Relaxed structures: R-3m Sb(0001) on R-3m Ba3V2O8(0001)

7 cells of Sb(0001) on 4 of Ba3V2O8(0001), with [1-540] along [1-210]; the film is strained by +0.4% and +0.4% in the plane and −0.5% along its normal. The learned potential PET-MAD placed the film on the substrate, for up to three pairs of terminations. DFT then relaxed up to 6 Å on each side of the interface, with the rest of the substrate held and the rest of the film rigid, and the same atoms of each slab alone.

The interface (Ba36O96Sb56V24), relaxed in r2SCAN+rVV10:
212
Lattice="11.5015 0 0 -5.7508 9.9606 0 0 0 50.4" pbc="T T F"
Ba -2.87 4.979 7.474
Ba 2.881 4.979 7.474
Ba -5.745 9.959 7.474
Ba 0.006 9.959 7.474
O 2.853 0.064 7.923
O 8.604 0.064 7.923
O 4.268 2.442 7.933
O 10.018 2.442 7.933
O 1.503 2.477 7.937
O 7.253 2.477 7.937
O -0.022 5.044 7.923
O 5.729 5.044 7.923
O 1.392 7.423 7.933
O 7.143 7.423 7.933
O -1.373 7.457 7.937
O 4.378 7.457 7.937
V 2.876 1.658 8.524
V 8.627 1.658 8.524
V 0.001 6.638 8.524
V 5.751 6.638 8.524
O 2.874 4.974 9.941
O 8.625 4.974 9.941
O -0.001 9.954 9.941
O 5.75 9.954 9.941
Ba 0.001 3.327 10.014
Ba 5.752 3.327 10.014
Ba -2.874 8.307 10.014
Ba 2.877 8.307 10.014
O 2.877 1.642 10.236
O 8.628 1.642 10.236
O 0.001 6.622 10.236
O 5.752 6.622 10.236
V 0 0 11.651
V 5.751 0 11.651
V -2.876 4.98 11.651
V 2.875 4.98 11.651
O 0 1.615 12.218
O 5.751 1.615 12.218
O -1.476 4.173 12.218
O 1.476 4.173 12.218
O 4.275 4.173 12.218
O 7.227 4.173 12.218
O -2.875 6.596 12.218
O 2.875 6.596 12.218
O -4.352 9.153 12.218
O -1.399 9.153 12.218
O 1.399 9.153 12.218
O 4.352 9.153 12.218
Ba 2.875 1.66 12.792
Ba 8.626 1.66 12.792
Ba 0 6.64 12.792
Ba 5.751 6.64 12.792
Ba 0 3.32 14.424
Ba 5.751 3.32 14.424
Ba -2.875 8.3 14.424
Ba 2.875 8.3 14.424
O 1.399 0.808 14.998
O 4.352 0.808 14.998
O 7.15 0.808 14.998
O 10.102 0.808 14.998
O 2.875 3.365 14.998
O 8.626 3.365 14.998
O -1.476 5.788 14.998
O 1.476 5.788 14.998
O 4.274 5.788 14.998
O 7.227 5.788 14.998
O 0 8.345 14.998
O 5.751 8.345 14.998
V 0 0 15.582
V 5.751 0 15.582
V -2.875 4.98 15.582
V 2.875 4.98 15.582
O 0 3.32 17.026
O 5.751 3.32 17.026
O -2.875 8.3 17.026
O 2.875 8.3 17.026
Ba 2.875 1.66 17.156
Ba 8.626 1.66 17.156
Ba 0 6.64 17.156
Ba 5.751 6.64 17.156
O 0 0 17.285
O 5.751 0 17.285
O -2.875 4.98 17.285
O 2.875 4.98 17.285
V 0 3.32 18.73
V 5.751 3.32 18.73
V -2.875 8.3 18.73
V 2.875 8.3 18.73
O -1.399 2.512 19.313
O 1.399 2.512 19.313
O 4.352 2.512 19.313
O 7.15 2.512 19.313
O 0 4.936 19.313
O 5.751 4.936 19.313
O -4.274 7.493 19.313
O -1.476 7.493 19.313
O 1.476 7.493 19.313
O 4.274 7.493 19.313
O -2.875 9.916 19.313
O 2.875 9.916 19.313
Ba 0 0 19.888
Ba 5.751 0 19.888
Ba -2.875 4.98 19.888
Ba 2.875 4.98 19.888
Ba 2.875 1.66 21.519
Ba 8.626 1.66 21.519
Ba 0 6.64 21.519
Ba 5.751 6.64 21.519
O 0 1.705 22.093
O 5.751 1.705 22.093
O -1.399 4.128 22.093
O 1.399 4.128 22.093
O 4.352 4.128 22.093
O 7.15 4.128 22.093
O -2.875 6.685 22.093
O 2.875 6.685 22.093
O -4.274 9.108 22.093
O -1.476 9.108 22.093
O 1.476 9.108 22.093
O 4.275 9.108 22.093
V 0.001 3.321 22.659
V 5.751 3.32 22.661
V -2.876 8.3 22.657
V 2.875 8.301 22.665
O 2.901 1.645 24.102
O 8.735 1.693 24.11
O 5.67 6.556 24.108
O -0.055 6.718 24.103
Ba 11.478 0.037 24.298
Ba -2.864 4.96 24.296
Ba 2.933 4.986 24.295
Ba -0.044 9.934 24.296
O -0.002 3.325 24.366
O 5.753 3.32 24.368
O -2.874 8.302 24.363
O 2.876 8.301 24.374
V 2.88 1.658 25.816
V 8.651 1.66 25.819
V 5.731 6.622 25.816
V -0.006 6.661 25.81
O 7.199 0.934 26.348
O 4.212 0.784 26.422
O 1.441 0.949 26.397
O 2.963 3.261 26.399
O 8.703 3.25 26.442
O 1.356 5.788 26.356
O 7.097 5.777 26.402
O -1.406 5.893 26.42
O 5.837 8.235 26.362
O 9.954 0.766 26.454
O 4.326 5.917 26.474
O 0.08 8.238 26.45
Ba 5.793 3.284 26.838
Ba 0.042 3.383 26.829
Ba -2.929 8.268 26.819
Ba 2.858 8.306 26.856
Sb 7.491 0.648 30.041
Sb 8.335 4.889 29.981
Sb 0.912 6.3 30.019
Sb 4.169 3.458 30.147
Sb 5.083 7.733 30.05
Sb 0.12 1.982 30.182
Sb -2.333 9.209 30.229
Sb 2.579 8.205 31.541
Sb 9.123 2.535 31.575
Sb 1.714 3.969 31.628
Sb 5.884 5.36 31.562
Sb -1.529 6.755 31.583
Sb 5.087 1.129 31.664
Sb -4.832 9.587 31.679
Sb 9.954 0.129 33.891
Sb 2.568 1.554 33.897
Sb 6.679 2.98 33.898
Sb -0.722 4.399 33.896
Sb 3.39 5.825 33.887
Sb -4.006 7.238 33.897
Sb 0.104 8.662 33.889
Sb 7.495 0.605 35.391
Sb 0.102 2.028 35.391
Sb 4.209 3.451 35.391
Sb 8.317 4.874 35.391
Sb 0.923 6.297 35.391
Sb 5.031 7.72 35.391
Sb -2.363 9.143 35.391
Sb 5.031 1.079 37.642
Sb 9.139 2.502 37.642
Sb 1.745 3.925 37.642
Sb 5.852 5.348 37.642
Sb -1.542 6.771 37.642
Sb 2.566 8.194 37.642
Sb -4.828 9.617 37.642
Sb 9.96 0.137 39.124
Sb 2.566 1.56 39.124
Sb 6.674 2.983 39.124
Sb -0.72 4.406 39.124
Sb 3.387 5.829 39.124
Sb -4.006 7.252 39.124
Sb 0.101 8.675 39.124
Sb 7.494 0.61 41.431
Sb 0.1 2.032 41.431
Sb 4.208 3.455 41.431
Sb 8.316 4.878 41.431
Sb 0.922 6.301 41.431
Sb 5.03 7.724 41.431
Sb -2.364 9.147 41.431
Sb 5.028 1.082 42.925
Sb 9.136 2.505 42.925
Sb 1.742 3.928 42.925
Sb 5.85 5.351 42.925
Sb -1.544 6.774 42.925
Sb 2.564 8.197 42.925
Sb -4.83 9.62 42.925

The strained slab of R-3m Sb(0001) alone (Sb56), relaxed in r2SCAN+rVV10:
56
Lattice="11.5015 0 0 -5.7508 9.9606 0 0 0 25.92" pbc="T T F"
Sb 7.506 0.62 6.533
Sb 0.112 2.043 6.535
Sb 4.22 3.466 6.535
Sb 8.327 4.889 6.536
Sb 0.933 6.313 6.534
Sb 5.041 7.735 6.534
Sb -2.353 9.158 6.535
Sb 5.042 1.095 8.048
Sb 9.148 2.517 8.048
Sb 1.754 3.941 8.048
Sb 5.862 5.365 8.048
Sb -1.532 6.787 8.048
Sb 2.576 8.211 8.047
Sb -4.818 9.632 8.048
Sb 9.966 0.138 10.344
Sb 2.572 1.561 10.344
Sb 6.679 2.984 10.344
Sb -0.715 4.407 10.344
Sb 3.393 5.83 10.344
Sb -4.001 7.253 10.344
Sb 0.107 8.675 10.344
Sb 7.5 0.614 11.842
Sb 0.107 2.037 11.842
Sb 4.214 3.46 11.842
Sb 8.322 4.883 11.842
Sb 0.928 6.306 11.842
Sb 5.036 7.729 11.842
Sb -2.358 9.152 11.842
Sb 5.036 1.089 14.093
Sb 9.143 2.511 14.093
Sb 1.75 3.934 14.093
Sb 5.857 5.357 14.093
Sb -1.537 6.78 14.093
Sb 2.571 8.203 14.093
Sb -4.823 9.626 14.093
Sb 9.965 0.147 15.575
Sb 2.571 1.57 15.575
Sb 6.679 2.993 15.575
Sb -0.715 4.415 15.575
Sb 3.392 5.838 15.575
Sb -4.001 7.261 15.575
Sb 0.106 8.684 15.575
Sb 7.499 0.619 17.883
Sb 0.105 2.042 17.883
Sb 4.213 3.465 17.883
Sb 8.321 4.888 17.883
Sb 0.927 6.311 17.883
Sb 5.035 7.734 17.883
Sb -2.359 9.156 17.883
Sb 5.033 1.091 19.376
Sb 9.141 2.514 19.376
Sb 1.747 3.937 19.376
Sb 5.855 5.36 19.376
Sb -1.539 6.783 19.376
Sb 2.569 8.206 19.376
Sb -4.825 9.629 19.376
